Relaxed structures from a DFT study of the gas-phase ligand exchange MoCl4 + SiH2I2 → MoCl3I + SiH2ClI

They can include metastable forms and fragments. Learned potentials proposed many of the starting structures.

The products' complex (4 Cl, 2 H, 2 I, 1 Mo and 1 Si atoms, triplet), relaxed in ωB97X-D3(BJ):
10
pbc="F F F"
Mo 0.51 0.526 1.658
Cl 2.619 -0.053 2.126
Cl -1.181 -0.941 1.839
Cl 1.091 -0.925 -0.562
Cl 0.084 1.691 3.528
I 0.151 2.469 0.025
Si -0.616 -0.813 -1.761
H -1.651 -0.087 -1.016
H -0.97 -2.21 -2.062
I -0.037 0.342 -3.775

The reactants' complex (4 Cl, 2 H, 2 I, 1 Mo and 1 Si atoms, triplet), relaxed in ωB97X-D3(BJ):
10
pbc="F F F"
Mo -0.296 0.303 1.799
Cl 0.174 1.708 3.507
Cl -0.766 1.929 0.311
Cl -1.926 -0.823 2.855
Cl 1.747 -0.603 1.667
I 0.981 -1.82 -3.723
Si 0.274 -0.253 -2.047
H -0.634 0.737 -2.647
H 1.438 0.324 -1.359
I -0.991 -1.502 -0.363
